Relaxed crystal structures

BiCuO2 (P21/m), relaxed in r2SCAN+rVV10:
{"group": "P2_1/m", "cell": {"a": 6.027, "b": 3.564, "c": 6.624, "beta": 117.7}, "sites": [["Bi", "2e", 0.0861, 0.25, 0.2724], ["Cu", "2e", 0.4669, 0.25, 0.8392], ["O", "2e", 0.1253, 0.25, 0.6962], ["O", "2e", 0.7993, 0.25, 0.92]]}

NaTaO2 (P63/mmc), relaxed in r2SCAN+rVV10:
{"group": "P6_3/mmc", "cell": {"a": 2.935, "c": 11.482}, "sites": [["Na", "2a", 0, 0, 0], ["Ta", "2d", "1/3", "2/3", 0.75], ["O", "4f", "1/3", "2/3", 0.1356]]}
